Relaxed point defects in Ca2SiO4 (I4/mmm)

Each is one defect in a periodic cell, named by the atoms that it adds and removes. Nearby atoms may have rearranged, and its site needn't be the most stable one. Unless it was free, the lattice is the bulk crystal's, which may come from another functional.

One interstitial Cu atom (Ca18CuO36Si9, charge +1), loosely relaxed in r2SCAN:
64
Lattice="-5.3498 -5.3498 -5.8191 -5.3498 5.3498 -5.8191 5.3498 -5.3498 -5.8191" pbc="T T T"
O -5.351 -5.332 -15.697
O -3.546 -7.126 -13.487
O -7.133 -3.557 -13.478
O -3.557 -3.559 -13.481
Ca -1.783 -8.905 -13.394
Ca -5.342 -5.332 -13.379
Ca -1.78 -5.33 -13.399
Ca -5.342 -1.783 -13.378
Ca -1.781 -1.783 -13.399
O -0.028 -8.904 -11.656
Si -3.566 -7.12 -11.68
O -1.783 -7.141 -11.701
O -3.56 -5.346 -11.678
Si -7.131 -3.556 -11.681
O -5.335 -3.556 -11.665
Si -3.547 -3.556 -11.674
O -1.782 -3.557 -11.663
O -7.131 -1.758 -11.699
O -3.557 -1.768 -11.68
Ca -1.78 -5.556 -10.055
Ca -1.781 -1.556 -10.055
Ca -1.782 -8.908 -9.966
Ca -8.905 -1.765 -9.986
Ca -5.358 -1.766 -9.986
O -3.562 -7.131 -9.876
O -0.001 -7.133 -9.875
O -7.13 -3.557 -9.884
O -7.131 0.019 -9.887
O -3.563 0.015 -9.873
O -3.565 -3.556 -9.844
O 0 -3.556 -9.844
Cu -1.785 -3.554 -8.743
O -1.778 -5.345 -7.703
O 1.8 -5.333 -7.665
O -5.364 -1.776 -7.666
O -1.785 -1.765 -7.702
O -5.353 1.795 -7.661
Ca -3.572 0.02 -7.558
Ca -3.571 3.567 -7.56
Ca -3.81 -3.556 -7.494
Ca 0.239 -3.553 -7.493
Si -5.346 -5.342 -5.861
O -3.571 -5.33 -5.873
Si -1.782 -5.319 -5.873
O 0.011 -5.331 -5.869
Si 1.787 -5.345 -5.857
O 3.57 -5.32 -5.883
O -1.782 -3.557 -5.891
Si -5.349 -1.767 -5.858
O -3.573 -1.782 -5.871
Si -1.783 -1.794 -5.873
O 0.008 -1.783 -5.871
O -5.354 0.006 -5.857
O -1.781 -0.005 -5.878
Si -5.367 1.794 -5.855
O -5.354 3.583 -5.859
O 1.814 -3.558 -5.834
O -3.578 1.794 -5.843
Ca -3.556 0.002 -4.167
Ca -0.01 0 -4.168
Ca -3.558 -3.558 -4.147
Ca -0.006 -3.556 -4.148
O -1.784 -1.784 -4.067
O -0.015 0.013 -1.85

One interstitial Cu atom (Ca18CuO36Si9, charge +3), loosely relaxed in r2SCAN:
64
Lattice="-5.3498 -5.3498 -5.8191 -5.3498 5.3498 -5.8191 5.3498 -5.3498 -5.8191" pbc="T T T"
O -5.319 -5.276 -15.688
O -3.578 -7.107 -13.48
Ca -1.782 -8.914 -13.415
Ca -1.783 -5.405 -13.377
Ca -5.31 -5.346 -13.363
O -3.436 -3.571 -13.388
Ca -5.311 -1.793 -13.364
Ca -1.783 -1.738 -13.378
O -1.783 -7.223 -11.711
O -5.317 -3.568 -11.65
O -7.133 -1.768 -11.74
O -3.536 -5.361 -11.607
O -0.03 -5.361 -11.608
Si -3.584 -3.57 -11.649
O -3.525 -1.778 -11.607
O -0.041 -1.778 -11.607
O -1.783 -3.58 -11.342
Ca -1.783 -8.915 -9.975
Ca -1.783 -5.844 -9.976
Ca -8.891 -1.746 -9.96
Ca -5.374 -1.746 -9.96
Ca -1.783 -1.283 -9.977
O 0.033 -7.211 -9.87
O -7.133 -0.014 -9.874
O -3.597 0.075 -9.869
O -3.611 -3.571 -9.777
O 0.046 -3.571 -9.778
Cu -1.783 -3.558 -9.423
O -1.783 -1.9 -7.766
O 1.775 -5.381 -7.662
O -1.783 -5.263 -7.748
O -5.338 -1.757 -7.661
O -5.479 1.78 -7.569
O -1.782 1.781 -7.649
Ca -3.66 -3.574 -7.468
Ca 0.094 -3.574 -7.468
Ca -3.605 0.003 -7.544
Ca -3.604 3.556 -7.544
O -3.552 -5.368 -5.873
O -0.014 -5.369 -5.873
Si -5.321 -5.328 -5.881
Si 1.756 -5.328 -5.881
O 3.567 -5.259 -5.897
O -5.316 -3.569 -5.886
O -1.783 -3.573 -5.852
O 1.751 -3.569 -5.886
Si -5.321 -1.811 -5.88
O -3.549 -1.777 -5.877
O -0.017 -1.778 -5.877
Si 1.755 -1.811 -5.879
O -1.782 -0.03 -5.931
Si -1.783 1.779 -5.872
Si -1.783 -5.339 -5.849
Si -1.783 -1.809 -5.847
Si -5.332 1.78 -5.831
O -3.598 1.781 -5.832
Ca -3.55 -3.574 -4.121
Ca -0.016 -3.573 -4.121
O -1.783 -1.781 -4.057
Ca -3.538 -0.046 -4.142
Ca -0.028 -0.047 -4.142
O -1.783 1.775 -4.102
O 1.75 -1.862 -4.05
O 0.01 -0.032 -1.843

One interstitial Cu atom (Ca18CuO36Si9, charge -1), loosely relaxed in r2SCAN:
64
Lattice="-5.3498 -5.3498 -5.8191 -5.3498 5.3498 -5.8191 5.3498 -5.3498 -5.8191" pbc="T T T"
O -5.329 -5.316 -15.674
O -3.53 -7.111 -13.462
Ca -1.782 -8.917 -13.364
Ca -5.336 -5.32 -13.358
O -3.492 -3.567 -13.442
Ca -5.337 -1.813 -13.359
Ca -1.784 -5.314 -13.341
Ca -1.782 -1.821 -13.341
O -5.374 -3.567 -11.783
O -0.028 -8.916 -11.651
O -1.783 -7.161 -11.667
O -3.562 -5.36 -11.636
O -0.005 -5.359 -11.637
Si -3.581 -3.568 -11.606
Si 0.014 -3.567 -11.606
O -3.56 -1.775 -11.638
O -0.006 -1.774 -11.637
O -1.783 -3.568 -11.524
O -7.133 -1.809 -11.54
Ca -8.882 -1.77 -9.96
Ca -5.384 -1.768 -9.961
O 0.02 -7.169 -9.855
Ca -1.785 -5.595 -9.943
O -3.91 -3.566 -9.888
O 0.343 -3.568 -9.887
Ca -1.784 -1.544 -9.942
O -3.586 0.034 -9.856
O -7.134 0.068 -9.873
Cu -1.781 -3.569 -8.745
O -1.783 1.783 -7.677
O -1.783 -5.691 -7.609
O 1.821 -5.373 -7.644
Ca -3.815 -3.566 -7.562
Ca 0.251 -3.567 -7.562
O -5.384 -1.76 -7.643
O -1.784 -1.445 -7.607
O -5.422 1.782 -7.623
Ca -3.579 0.029 -7.539
Ca -3.579 3.535 -7.539
O -1.784 -3.568 -5.97
O -3.542 1.782 -5.962
Si -1.783 -5.364 -5.894
O -3.577 -5.343 -5.859
O 0.01 -5.343 -5.859
O -3.576 -1.791 -5.857
Si -1.783 -1.773 -5.892
O 0.01 -1.793 -5.86
Si 1.779 -5.356 -5.84
O 3.566 -5.324 -5.846
O 1.813 -3.568 -5.833
Si -5.345 -1.778 -5.839
Si 1.78 -1.779 -5.839
Si -1.783 1.782 -5.842
O -1.782 0.023 -5.722
Ca -3.527 -3.567 -4.157
Ca -0.04 -3.568 -4.158
Ca 3.568 -3.567 -4.137
O -1.781 -1.853 -4.052
Ca -3.532 -0.016 -4.142
Ca -0.033 -0.016 -4.141
O 1.762 -1.822 -4.035
O -1.782 1.781 -4.006
O -0.036 -0.022 -1.824
Si 0.004 -0.006 -0.02

One interstitial Cu atom (Ca18CuO36Si9, atomic moments summing to 0.8 μB), loosely relaxed in r2SCAN:
64
Lattice="-5.3498 -5.3498 -5.8191 -5.3498 5.3498 -5.8191 5.3498 -5.3498 -5.8191" pbc="T T T"
O -5.344 -5.321 -15.695
O -3.54 -7.116 -13.487
O -7.131 -3.557 -13.501
O -3.516 -3.556 -13.47
Ca -1.781 -8.907 -13.391
Ca -5.345 -5.324 -13.377
Ca -1.781 -5.318 -13.382
Ca -5.347 -1.788 -13.377
Ca -1.782 -1.793 -13.381
O -0.027 -8.906 -11.664
Si -3.567 -7.118 -11.68
O -1.782 -7.146 -11.697
O -3.559 -5.348 -11.673
Si -7.132 -3.556 -11.684
O -5.358 -3.556 -11.742
Si -3.565 -3.556 -11.651
O -3.559 -1.765 -11.673
O -1.782 -3.556 -11.58
O -7.131 -1.781 -11.626
Ca -1.782 -8.907 -9.974
Ca -1.781 -5.563 -10.013
Ca -8.896 -1.769 -9.988
Ca -5.367 -1.77 -9.988
Ca -1.782 -1.551 -10.013
O 0.006 -7.142 -9.875
O -7.132 -3.558 -9.866
O -3.758 -3.557 -9.883
O 0.195 -3.556 -9.884
O -3.57 0.028 -9.875
O -7.132 0.056 -9.893
Cu -1.782 -3.555 -8.745
O -1.782 -5.523 -7.66
O 1.808 -5.345 -7.667
O -5.372 -1.767 -7.667
O -1.782 -1.589 -7.66
O -5.398 1.795 -7.651
Ca -3.568 0.026 -7.558
Ca -3.567 3.561 -7.558
Ca -3.813 -3.556 -7.538
Ca 0.249 -3.555 -7.539
O -1.782 -3.556 -5.962
Si -5.346 -5.344 -5.861
O -3.575 -5.33 -5.872
Si -1.782 -5.337 -5.894
O 0.012 -5.33 -5.872
Si 1.783 -5.345 -5.86
O 3.568 -5.317 -5.877
Si -5.346 -1.767 -5.86
O -3.576 -1.783 -5.872
Si -1.782 -1.776 -5.894
O 0.012 -1.783 -5.872
O -5.354 0.003 -5.854
O -3.555 1.794 -5.924
O -5.354 3.585 -5.854
O 1.814 -3.556 -5.845
O -1.782 0.018 -5.807
Si -5.348 1.794 -5.832
Ca -3.545 -3.557 -4.163
Ca -0.018 -3.557 -4.163
Ca -3.548 0.006 -4.169
Ca -0.017 0.005 -4.169
O -1.782 -1.82 -4.074
O 1.781 -1.793 -4.057
O -0.022 0.005 -1.849

One interstitial Cu atom (Ca18CuO36Si9, charge +2, atomic moments summing to 1 μB), loosely relaxed in r2SCAN:
64
Lattice="-5.3498 -5.3498 -5.8191 -5.3498 5.3498 -5.8191 5.3498 -5.3498 -5.8191" pbc="T T T"
O -5.325 -5.278 -15.688
O -3.574 -7.109 -13.481
Ca -1.783 -5.38 -13.372
Ca -5.318 -5.342 -13.359
O -3.453 -3.57 -13.401
Ca -5.319 -1.798 -13.359
Ca -1.783 -1.761 -13.372
O -1.783 -7.22 -11.711
O -5.325 -3.57 -11.668
O -7.133 -1.774 -11.726
O -3.538 -5.368 -11.614
O -0.028 -5.368 -11.615
Si -3.573 -3.571 -11.641
O -3.533 -1.774 -11.614
O -0.033 -1.774 -11.613
O -1.783 -3.576 -11.381
Ca -1.784 -5.822 -9.982
Ca -8.891 -1.763 -9.964
Ca -5.374 -1.764 -9.964
Ca -1.783 -1.309 -9.983
O 0.026 -7.211 -9.869
O -7.133 -0.014 -9.87
O -3.592 0.072 -9.869
O -3.641 -3.571 -9.787
O 0.076 -3.572 -9.787
Cu -1.783 -3.559 -9.374
O 1.776 -5.38 -7.662
O -1.783 -5.278 -7.737
O -1.783 -1.876 -7.746
O -5.341 -1.759 -7.662
O -1.782 1.781 -7.663
Ca 3.567 -3.569 -7.59
O -5.462 1.779 -7.582
Ca -3.658 -3.572 -7.475
Ca 0.093 -3.572 -7.475
Ca -3.597 0.008 -7.54
Ca -3.596 3.551 -7.54
O -3.554 -5.366 -5.868
O -0.012 -5.366 -5.869
Si -5.321 -5.331 -5.88
Si -1.783 -5.344 -5.854
Si 1.755 -5.331 -5.881
O 3.567 -5.267 -5.894
O -5.316 -3.57 -5.885
O -1.783 -3.572 -5.85
O 1.751 -3.57 -5.885
Si -5.321 -1.809 -5.88
O -3.552 -1.777 -5.871
Si -1.783 -1.801 -5.852
O -0.014 -1.777 -5.87
Si 1.755 -1.81 -5.879
O -1.783 -0.021 -5.915
Si -1.783 1.779 -5.871
Si -5.342 1.779 -5.822
O -3.591 1.78 -5.85
Ca 3.567 -3.567 -4.159
Ca -3.542 -3.572 -4.123
Ca -0.024 -3.572 -4.123
O -1.783 -1.778 -4.051
Ca -3.539 -0.028 -4.145
Ca -0.026 -0.028 -4.145
O -1.783 1.775 -4.086
O 1.758 -1.862 -4.049
O 0.008 -0.032 -1.843

One interstitial Li atom (Ca18LiO36Si9, charge +1), loosely relaxed in r2SCAN:
64
Lattice="-5.3498 -5.3498 -5.8191 -5.3498 5.3498 -5.8191 5.3498 -5.3498 -5.8191" pbc="T T T"
O -5.352 -5.343 -15.655
O -3.556 -7.136 -13.447
Ca -1.782 -5.346 -13.359
O -3.582 -3.567 -13.442
Ca -1.783 -1.788 -13.359
Ca -5.338 -5.342 -13.34
Ca -5.339 -1.793 -13.34
O -1.784 -7.146 -11.652
O -1.783 -3.568 -11.675
O -7.133 -1.764 -11.685
O -0.016 -8.917 -11.629
O -3.562 -5.354 -11.631
O -0.004 -5.354 -11.631
O -5.33 -3.568 -11.595
Si -3.542 -3.568 -11.628
Si -0.023 -3.567 -11.629
O -3.562 -1.781 -11.631
O -0.004 -1.781 -11.631
Ca -1.782 -5.514 -10.008
Ca -1.783 -1.62 -10.009
Ca -8.907 -1.771 -9.942
Ca -5.358 -1.774 -9.942
O -0.003 -7.144 -9.835
O -3.455 -3.568 -9.789
O -0.11 -3.566 -9.79
O -7.132 -0.016 -9.841
O -3.565 0.006 -9.835
Li -1.783 -3.566 -8.726
O -1.783 -5.243 -7.672
O -1.783 -1.891 -7.673
O 1.792 -5.347 -7.626
O -5.359 -1.787 -7.626
O -5.333 1.783 -7.623
O -1.783 1.781 -7.615
Ca -3.733 -3.567 -7.453
Ca 0.168 -3.566 -7.454
Ca 3.565 -3.568 -7.534
Ca -3.579 0.007 -7.521
Ca -3.577 3.558 -7.521
O -1.783 -0.021 -5.865
Si 1.783 -5.352 -5.821
O -3.57 -5.345 -5.832
Si -1.783 -5.327 -5.835
O 0.004 -5.346 -5.832
O 3.567 -5.338 -5.833
O -1.782 -3.568 -5.792
O 1.798 -3.568 -5.809
Si -5.349 -1.782 -5.82
O -3.57 -1.79 -5.832
Si -1.783 -1.809 -5.834
O 0.003 -1.789 -5.832
Si 1.782 -1.783 -5.822
O -3.585 1.782 -5.776
Si -1.783 1.783 -5.821
Ca -3.562 -3.568 -4.104
Ca -0.003 -3.567 -4.104
Ca 3.565 -3.568 -4.108
Ca -3.559 -0.013 -4.123
Ca -0.009 -0.013 -4.122
O -1.783 -1.771 -4.021
O 1.787 -1.791 -4.017
O -1.784 1.782 -4.027
O -0.009 0.003 -1.808
Si 0.001 -0.002 -0.002

One interstitial P atom (Ca18O36PSi9, charge -3), loosely relaxed in r2SCAN:
64
Lattice="-5.3498 -5.3498 -5.8191 -5.3498 5.3498 -5.8191 5.3498 -5.3498 -5.8191" pbc="T T T"
O -5.298 -5.268 -15.68
O -7.054 -3.549 -13.51
O -3.611 -3.547 -13.545
Ca -1.704 -5.346 -13.409
Ca -8.847 -1.778 -13.4
Ca -1.71 -1.755 -13.406
Ca -5.318 -5.304 -13.332
Ca -5.317 -1.801 -13.328
O -1.672 -3.553 -11.992
O -3.507 -5.37 -11.814
Si -3.454 -3.554 -11.786
O -3.506 -1.733 -11.803
Si -3.534 -7.115 -11.698
O -1.738 -7.128 -11.707
Si -7.141 -3.552 -11.649
O -5.354 -3.553 -11.649
O -7.105 -1.777 -11.634
O 0.037 -5.3 -11.523
O 0.034 -1.802 -11.524
Ca -1.732 -8.901 -10.018
Ca -8.892 -1.787 -9.97
O -3.472 -7.15 -9.893
O 0.051 -7.185 -9.86
Ca -1.641 -5.519 -9.9
Ca -5.279 -5.266 -9.857
O 0.135 -3.552 -9.866
Ca -5.271 -1.834 -9.859
Ca -1.644 -1.588 -9.901
O -7.1 0.042 -9.861
O -3.473 0.05 -9.89
P -3.141 -3.56 -9.686
O -5.468 -3.548 -8.663
O 1.775 -5.301 -7.685
O 1.777 -1.806 -7.688
O -5.242 1.8 -7.748
O -1.653 -5.444 -7.597
Ca -0.046 -3.551 -7.602
Ca 3.499 -3.554 -7.619
O -1.656 -1.664 -7.599
O -5.252 -1.409 -7.558
Ca -3.494 0.031 -7.581
Ca -3.688 -3.546 -7.378
O -3.561 1.801 -6.041
Si -5.31 -5.386 -5.869
Si 1.814 -5.337 -5.876
O 3.609 -5.322 -5.884
O -5.349 -3.551 -5.875
O -1.726 -3.552 -5.871
O 1.796 -3.552 -5.863
Si -5.308 -1.717 -5.87
Si -5.304 1.799 -5.86
Si -1.718 -5.361 -5.834
O -3.516 -5.344 -5.817
O 0.053 -5.336 -5.805
O -3.514 -1.76 -5.811
O 0.053 -1.766 -5.808
Si -1.719 -1.743 -5.835
O -1.757 0.023 -5.822
Ca -3.534 -3.553 -4.175
Ca 0.064 -3.549 -4.171
Ca -3.543 0.028 -4.15
O -2.131 1.792 -4.142
O -1.747 -1.796 -4.042
O 0.088 -0.341 -1.74

One interstitial P atom (Ca18O36PSi9, charge -1), loosely relaxed in r2SCAN:
64
Lattice="-5.3498 -5.3498 -5.8191 -5.3498 5.3498 -5.8191 5.3498 -5.3498 -5.8191" pbc="T T T"
O -5.314 -5.272 -15.68
O -7.124 -3.551 -13.504
O -3.528 -3.554 -13.549
Ca -5.343 -5.348 -13.375
Ca -1.739 -5.325 -13.364
Ca -8.888 -1.77 -13.375
Ca -5.342 -1.756 -13.376
Ca -1.736 -1.777 -13.365
O -3.554 -5.381 -11.825
Si -3.569 -3.548 -11.825
O -3.548 -1.722 -11.835
Si -3.516 -7.137 -11.715
O -1.743 -7.125 -11.661
Si -7.123 -3.551 -11.677
O -1.759 -3.554 -11.65
O -5.349 -3.55 -11.747
O -7.096 -1.77 -11.658
O 0.039 -5.31 -11.556
O 0.036 -1.793 -11.557
O -8.875 -0.001 -11.631
Ca -1.755 -8.901 -9.994
Ca -8.871 -1.8 -9.959
O 0.039 -7.18 -9.861
O -3.518 -7.131 -9.878
Ca -1.669 -5.46 -9.922
Ca -5.336 -1.632 -9.945
Ca -1.663 -1.638 -9.919
O -7.083 0.019 -9.854
O -3.519 0.027 -9.882
O 0.07 -3.551 -9.831
P -3.447 -3.554 -9.693
O -4.932 -3.554 -8.997
O 1.834 -5.261 -7.694
Ca -6.952 -3.551 -7.67
O 1.833 -1.836 -7.692
O -1.706 -5.378 -7.604
Ca 0.047 -3.55 -7.567
O -1.702 -1.726 -7.603
O -5.346 -1.536 -7.584
Ca -3.539 0.013 -7.557
O -5.366 1.799 -7.647
Ca -3.463 -3.56 -7.287
Si -5.321 -5.374 -5.851
O 0.049 -5.305 -5.851
Si 1.837 -5.316 -5.899
O -5.311 -3.55 -5.922
O 1.835 -3.551 -5.851
Si -5.321 -1.728 -5.852
O -3.56 1.798 -5.941
Si -1.723 -5.355 -5.833
O 3.608 -5.325 -5.845
O -1.725 -3.552 -5.801
O -3.523 -1.755 -5.819
O 0.049 -1.802 -5.847
Si -1.722 -1.75 -5.833
O -1.744 0.018 -5.84
Si -5.326 1.798 -5.814
Ca -3.54 -3.552 -4.145
Ca 0.062 -3.55 -4.147
Ca 0.015 -0.124 -4.129
Ca -3.52 0.047 -4.141
O -1.936 1.798 -4.106
O -1.739 -1.773 -4.034
O 0.007 -0.217 -1.764

One interstitial P atom (Ca18O36PSi9, charge +1), loosely relaxed in r2SCAN:
64
Lattice="-5.3498 -5.3498 -5.8191 -5.3498 5.3498 -5.8191 5.3498 -5.3498 -5.8191" pbc="T T T"
O -3.6 -3.509 -13.473
O -3.467 -7.167 -13.437
Ca -1.805 -5.332 -13.389
O -7.184 -3.515 -13.421
Ca -5.359 -1.762 -13.371
Ca -1.798 -1.793 -13.364
Ca -1.796 -8.853 -13.348
Ca -5.42 -5.246 -13.136
Si -3.582 -7.094 -11.694
O -3.591 -5.315 -11.695
Si -3.591 -3.541 -11.678
O -1.808 -3.539 -11.688
O -7.154 -1.741 -11.676
O -1.797 -7.09 -11.616
Si -7.17 -3.52 -11.643
O -5.37 -3.485 -11.634
O -3.555 -1.736 -11.626
Si -3.668 0.039 -11.584
O -1.568 0.016 -11.221
Ca -1.776 -5.315 -9.98
Ca -8.844 -1.839 -9.965
Ca -5.412 -1.745 -9.952
Ca -1.997 -8.622 -9.868
O -3.614 -3.593 -9.864
O -0.031 -3.634 -9.899
Ca -1.983 -2.002 -9.9
O -7.238 0.04 -9.91
P -0.313 0.192 -9.915
O -0.029 -7.101 -9.848
O -7.158 -3.519 -9.847
O -3.662 0.024 -9.832
O -0.093 -1.117 -9.136
O -1.674 -5.316 -7.711
O -5.374 -1.734 -7.668
O -5.358 1.782 -7.675
Ca -3.572 -3.459 -7.576
Ca -0.019 -3.439 -7.605
O -1.967 -1.774 -7.594
Ca -3.549 3.515 -7.575
O 1.95 -5.315 -7.514
Ca -3.595 0.017 -7.54
Si -5.18 -5.35 -6.14
O -3.512 -5.319 -6.119
Si -1.78 -5.309 -5.919
O -0.027 -5.314 -5.855
O -5.325 -3.524 -5.947
O -1.803 -3.538 -5.86
O -0.024 -1.767 -5.902
O -5.377 0.016 -5.881
Si -5.356 1.783 -5.864
O -5.297 3.582 -5.948
O 1.788 -3.552 -5.78
Si -1.833 -1.759 -5.848
Si -5.368 -1.743 -5.847
O -3.604 -1.726 -5.773
O -1.801 0.034 -5.797
O -3.582 1.785 -5.828
Ca -3.513 -3.435 -4.154
Ca -0.026 0.025 -4.168
Ca -0.063 -3.525 -4.149
Ca -3.589 0.033 -4.113
O -1.786 -1.777 -4.037
O 1.694 -1.696 -4.046
O -0.155 0.02 -1.939

One interstitial P atom (Ca18O36PSi9, charge +3), loosely relaxed in r2SCAN:
64
Lattice="-5.3498 -5.3498 -5.8191 -5.3498 5.3498 -5.8191 5.3498 -5.3498 -5.8191" pbc="T T T"
O -5.32 -5.36 -15.662
O -3.642 -3.487 -13.563
Ca -1.783 -5.421 -13.398
O -7.134 -3.546 -13.357
Ca -8.882 -1.748 -13.379
Ca -5.384 -1.748 -13.379
Ca -1.782 -1.717 -13.397
Si -3.542 -3.549 -11.896
O -1.783 -7.195 -11.79
O -1.783 -3.585 -11.805
O -3.564 -5.303 -11.732
O -7.133 -1.716 -11.681
O -0.036 -8.928 -11.597
Si -7.132 -3.538 -11.574
O -3.53 -1.842 -11.553
O -0.036 -1.843 -11.552
Si -3.55 -0.021 -11.619
O -1.783 -0.012 -11.624
Si -0.015 -0.021 -11.618
O -5.25 -3.545 -11.505
Si -7.133 0.022 -11.425
Ca -1.784 -5.634 -10.333
Ca -1.783 -8.915 -9.93
O -3.534 -7.109 -9.902
O -0.035 -7.11 -9.901
Ca -5.317 -5.368 -9.932
Ca -8.918 -1.749 -9.936
Ca -5.347 -1.749 -9.936
Ca -1.783 -1.607 -9.917
O -7.134 -3.437 -9.811
O -7.133 0.002 -9.753
O -3.595 -0.01 -9.843
O -3.091 -3.812 -9.521
O -0.475 -3.812 -9.524
P -1.783 -3.983 -8.57
O -1.783 -5.508 -8.083
O -5.274 1.862 -7.744
O 1.785 -5.381 -7.591
O -5.313 -1.796 -7.644
O 1.747 -1.796 -7.645
O -1.783 -1.5 -7.562
Ca 3.567 -3.595 -7.529
Ca -3.526 0.032 -7.521
Ca -0.041 0.033 -7.52
Ca -3.8 -3.481 -7.304
Ca 0.237 -3.484 -7.305
Si -5.373 1.8 -6.077
O -3.523 -5.354 -5.854
O -0.044 -5.354 -5.854
Si -5.334 -1.788 -5.856
Si 1.767 -1.788 -5.857
O -5.352 0.046 -5.912
O -1.783 -3.595 -5.823
O 1.819 -3.578 -5.777
O -3.572 -1.75 -5.798
O 0.005 -1.751 -5.8
Si -1.783 -1.708 -5.816
O -1.783 0.077 -5.677
O -3.665 1.803 -5.686
Ca -3.59 -3.515 -4.137
Ca 0.023 -3.516 -4.137
Ca -3.599 -0.02 -4.113
O -1.782 -1.788 -4.03
O 0.001 -0.031 -1.771

One interstitial P atom (Ca18O36PSi9, charge +5), relaxed in r2SCAN:
64
Lattice="-5.3498 -5.3498 -5.8191 -5.3498 5.3498 -5.8191 5.3498 -5.3498 -5.8191" pbc="T T T"
O -3.645 -3.566 -13.563
Ca -1.783 -5.427 -13.365
Ca -8.92 -1.77 -13.353
Ca -5.346 -1.77 -13.353
Ca -1.783 -1.709 -13.366
Si -3.551 -3.567 -11.909
O -1.783 -3.567 -11.784
O -1.783 -7.166 -11.716
O -7.133 -1.704 -11.747
O -0.037 -8.917 -11.564
O -3.563 -5.298 -11.641
O -3.563 -1.837 -11.64
O -0.003 -1.837 -11.64
Si -3.57 -0.006 -11.64
O -5.271 -3.568 -11.539
Si -7.133 0.016 -11.376
Ca -1.784 -5.615 -10.184
Ca -1.783 -1.52 -10.183
O -3.559 -7.092 -9.86
O -0.007 -7.092 -9.86
Ca -5.338 -5.354 -9.93
Ca -5.337 -1.781 -9.93
O -3.559 -0.043 -9.86
O -0.007 -0.043 -9.859
O -7.132 -0.082 -9.721
O -3.094 -3.568 -9.534
O -0.473 -3.567 -9.535
P -1.784 -3.568 -8.725
O -1.783 -4.88 -7.917
O -1.783 -2.256 -7.916
O -5.272 1.783 -7.744
O -5.31 -5.345 -7.602
O 1.745 -5.345 -7.602
O -5.311 -1.791 -7.602
O 1.745 -1.791 -7.602
O -1.783 1.783 -7.576
Ca 3.566 -3.568 -7.539
Ca -3.57 -0.015 -7.534
Ca 0.004 -0.015 -7.534
Ca -3.838 -3.568 -7.279
Ca 0.273 -3.567 -7.278
Si -5.365 1.783 -6.09
O 3.567 -5.319 -5.897
O -1.783 -0.082 -5.928
O -3.517 -5.346 -5.821
O -0.049 -5.346 -5.822
Si -5.346 -1.779 -5.821
O -3.517 -1.789 -5.822
O -0.049 -1.789 -5.822
Si 1.78 -1.779 -5.821
O -5.353 0.052 -5.821
Si -1.783 1.783 -5.824
Si -5.346 5.343 -5.82
O -1.784 -3.568 -5.675
O 1.822 -3.568 -5.744
O -3.645 1.782 -5.72
Si -1.783 -1.801 -5.558
Ca -3.643 -3.567 -4.099
Ca 0.077 -3.567 -4.099
Ca 3.567 -3.567 -4.102
Ca -3.578 -0.004 -4.111
O -1.783 1.782 -4.07
Ca -3.578 3.569 -4.111
O -1.783 -1.704 -3.903

One interstitial P atom (Ca18O36PSi9, charge -2, atomic moments summing to 0.5 μB), loosely relaxed in r2SCAN:
64
Lattice="-5.3498 -5.3498 -5.8191 -5.3498 5.3498 -5.8191 5.3498 -5.3498 -5.8191" pbc="T T T"
O -3.579 -3.624 -13.41
Ca -1.912 -5.411 -13.335
Ca -5.353 -1.815 -13.303
Ca -1.753 -1.828 -13.3
O -3.605 -5.415 -11.602
O -5.353 -3.631 -11.64
Si -3.548 -3.642 -11.618
O -1.783 -3.622 -11.614
Si -0.003 -3.592 -11.598
O -7.158 -1.837 -11.633
O -3.548 -1.837 -11.634
Si -7.188 -0.032 -11.605
Si -3.517 -0.032 -11.605
Si -0.003 -0.041 -11.606
O -0.004 -8.979 -11.466
O -1.833 -7.168 -11.453
Si -0.003 -7.168 -11.482
O -0.003 -5.364 -11.544
O -0.002 -1.809 -11.469
O -5.352 -0.04 -11.546
Ca -5.353 -1.86 -10.162
Ca -1.787 -5.376 -9.898
O -3.515 -3.678 -9.852
Ca -1.797 -1.832 -9.881
O -7.384 -0.012 -9.878
O -3.321 -0.011 -9.878
O -0.003 -3.613 -9.759
O -0.004 -0.05 -9.758
Ca -5.352 1.573 -9.76
O -0.003 -7.14 -9.731
O -5.352 -0.314 -8.475
P -5.353 -1.935 -7.808
O -1.735 -5.402 -7.588
O 1.729 -5.401 -7.588
O -1.737 -1.844 -7.563
O 1.732 -1.844 -7.563
O -1.776 1.725 -7.591
Ca -3.49 -3.651 -7.541
Ca 3.485 -3.652 -7.541
Ca -3.443 -0.062 -7.515
Ca -0.003 -0.086 -7.47
O -5.353 1.986 -7.515
Ca -3.603 3.522 -7.48
Ca -0.002 -3.605 -7.45
O -3.602 -5.398 -5.887
O 3.596 -5.4 -5.888
O -1.782 -3.616 -5.786
O 1.777 -3.615 -5.786
O -1.75 -0.066 -5.783
O -3.572 1.727 -5.795
Si -1.807 1.708 -5.799
O -0.003 -1.851 -5.743
Si -1.763 -1.85 -5.726
Si 1.758 -1.85 -5.726
O -3.523 -1.819 -5.634
Ca -3.58 -3.625 -4.074
Ca 3.573 -3.624 -4.074
Ca -3.568 -0.026 -4.079
Ca -3.559 3.518 -4.061
Ca -0.003 -0.031 -4.043
O -1.842 1.672 -4.033
O -1.734 -1.839 -3.93
O 1.728 -1.838 -3.931
O -0.002 -0.115 -1.773
